Relaxed surfaces of PtAs3Sr2In2 (P-6m2)

Miller indices refer to the conventional cell with roughly a = 4.2 Å, c = 13.6 Å. A slab's termination, or an adsorbate's site, needn't be the most stable one. Unless it was free, the lattice is the bulk crystal's, which may come from another functional.

A (0001) slab (6 As, 4 In, 2 Pt and 4 Sr atoms), relaxed in r2SCAN:
16
Lattice="4.2624 0 0 0 7.3827 0 0 0 26.2105" pbc="T T F"
In 4.254 5.109 7.136
In 2.123 1.171 8.273
As 4.254 2.61 8.696
As 2.123 6.074 8.828
Sr 2.123 3.736 10.925
Sr 4.254 7.307 10.927
As 2.123 1.216 13.047
Pt 4.254 2.451 13.077
Pt 2.123 6.142 13.14
As 4.254 4.908 13.171
Sr 4.254 0.045 15.293
Sr 2.123 3.616 15.291
As 4.254 2.382 17.389
As 2.123 6.301 17.521
In 4.254 4.863 17.944
In 2.123 1.418 19.081

A (10-13) slab (24 As, 16 In, 8 Pt and 16 Sr atoms), relaxed in r2SCAN with the first 28 atoms held:
64
Lattice="8.5248 0 0 2.1312 17.5471 0 0 0 26.8535" pbc="T T F"
As 4.262 15.411 11.745
As 8.525 15.411 11.745
Pt 2.131 9.782 11.924
Pt 6.394 9.782 11.924
As 4.262 4.153 12.103
As 8.525 4.153 12.103
In 2.131 2.483 12.331
In 6.394 2.483 12.331
Sr 2.131 6.507 12.432
Sr 6.394 6.507 12.432
Sr 4.262 12.28 12.371
Sr 8.525 12.28 12.371
As 4.262 9.005 12.879
As 8.525 9.005 12.879
In 2.131 15.528 13.427
In 6.394 15.528 13.427
As 2.131 13.081 14.609
As 6.394 13.081 14.609
Pt 4.262 7.452 14.788
Pt 8.525 7.452 14.788
As 2.131 1.823 14.967
As 6.394 1.823 14.967
In 4.262 0.153 15.194
In 8.525 0.153 15.194
Sr 2.131 9.951 15.234
Sr 6.394 9.951 15.234
Sr 4.262 4.177 15.296
Sr 8.525 4.177 15.296
In 8.523 2.432 8.702
As 4.264 0.186 8.751
As 2.133 17.509 8.872
As 2.142 6.56 9.082
As 6.381 6.558 9.081
Pt 4.26 12.068 9.302
Pt 8.527 12.053 9.295
In 8.525 5.094 9.568
Sr 4.268 8.889 9.592
Sr 8.521 8.851 9.601
Sr 2.129 14.566 9.625
Sr 6.394 14.723 9.563
In 4.261 5.214 9.715
As 2.13 11.307 9.961
As 6.394 11.371 10.004
In 2.286 0.309 10.46
In 6.242 0.308 10.459
As 6.393 6.594 15.738
As 2.132 6.613 15.753
In 4.268 12.982 16.292
In 8.52 12.983 16.292
As 4.193 10.687 17.549
As 8.594 10.687 17.549
In 4.262 15.554 17.495
In 8.525 15.555 17.496
Pt 6.393 5.11 17.747
Pt 2.131 5.165 17.781
As 2.132 17.141 17.921
As 6.393 17.143 17.921
Sr 4.285 7.555 18.042
Sr 8.502 7.555 18.04
Sr 2.131 1.928 18.107
Sr 6.394 1.924 18.104
As 4.259 4.326 18.52
As 8.528 4.327 18.521
In 6.394 10.038 18.875

A (10-11) slab (9 As, 6 In, 3 Pt and 6 Sr atoms), relaxed in r2SCAN with the first 10 atoms held:
24
Lattice="4.2624 0 0 2.1312 14.1029 0 0 0 26.4672" pbc="T T F"
Sr 2.131 1.176 11.263
In 4.262 7.276 11.642
Pt 2.131 12.815 11.869
As 4.262 2.817 12.982
As 4.262 12.493 13.057
Sr 2.131 10.028 13.663
As 4.262 7.743 14.319
In 2.131 3.607 14.472
Sr 4.262 0.21 14.825
In 2.131 6.31 15.205
Sr 4.262 2.068 8.026
Pt 4.262 13.791 8.606
As 2.131 3.741 9.354
As 2.131 13.201 9.447
Sr 4.262 10.8 10.173
In 4.262 4.587 10.8
As 2.131 8.687 10.8
Pt 4.262 11.938 15.464
As 2.131 11.53 16.497
As 2.131 1.741 16.624
Sr 4.262 9.28 17.087
In 4.262 3.024 17.38
As 2.131 7.152 18.027
In 4.262 5.659 18.155

A (10-10) slab (9 As, 6 In, 3 Pt and 6 Sr atoms), relaxed in r2SCAN with the first 8 atoms held:
24
Lattice="4.2624 0 0 0 13.6112 0 0 0 27.7045" pbc="T T F"
As 2.131 0 12.622
In 2.131 5.405 12.622
In 2.131 8.206 12.622
Sr 0 2.22 13.852
Sr 0 11.391 13.852
Pt 2.131 0 15.083
As 2.131 4.253 15.083
As 2.131 9.358 15.083
Pt 2.131 0 8.02
As 0 0 8.941
Sr 2.131 2.319 10.239
Sr 2.131 11.292 10.239
Pt 0 0 11.345
As 0 4.229 11.46
As 0 9.383 11.46
In 0 5.376 16.31
In 0 8.236 16.31
As 0 0 16.352
Sr 2.131 2.173 17.364
Sr 2.131 11.439 17.364
As 0 3.977 18.867
As 0 9.634 18.867
In 2.131 5.433 19.274
In 2.131 8.178 19.274

A (20-21) slab (18 As, 12 In, 6 Pt and 12 Sr atoms), relaxed in r2SCAN with the first 20 atoms held:
48
Lattice="4.2624 0 0 2.1312 27.4715 0 0 0 28.6956" pbc="T T F"
As 4.262 3.553 11.929
Sr 2.131 15.192 12.266
As 4.262 8.612 12.615
As 4.262 26.645 12.577
Pt 4.262 12.826 13.187
In 2.131 4.53 13.303
Sr 2.131 24.28 13.498
In 2.131 7.305 13.68
As 4.262 17.041 13.758
Sr 4.262 1.208 14.095
As 2.131 12.661 14.406
As 4.262 22.099 14.444
Pt 4.262 26.314 15.016
In 2.131 18.017 15.132
Sr 4.262 10.296 15.327
In 2.131 20.793 15.509
As 2.131 3.057 15.587
Sr 4.262 14.696 15.924
As 2.131 26.149 16.235
As 2.131 8.116 16.273
Pt 4.262 27.22 7.995
Sr 4.262 15.691 8.945
As 2.131 27.295 8.926
Pt 2.131 13.387 9.82
Sr 4.262 24.761 9.884
As 2.131 17.505 10.059
Sr 2.131 1.825 10.527
As 4.262 12.92 10.735
As 2.131 22.7 10.766
Pt 2.131 26.884 11.307
In 4.262 18.554 11.368
Sr 2.131 10.62 11.746
In 4.262 21.372 11.676
In 4.262 4.019 16.949
Pt 2.131 12.403 16.866
Sr 4.262 23.858 16.966
In 4.262 6.854 17.332
As 2.131 16.43 17.504
Sr 2.131 0.693 17.566
As 4.262 12.128 17.954
In 4.262 17.781 18.115
As 2.131 21.95 18.23
In 4.262 20.484 18.552
Sr 2.131 9.972 18.833
As 4.262 2.293 19.293
In 2.131 3.689 19.885
As 4.262 7.909 20.035
In 2.131 6.418 20.254
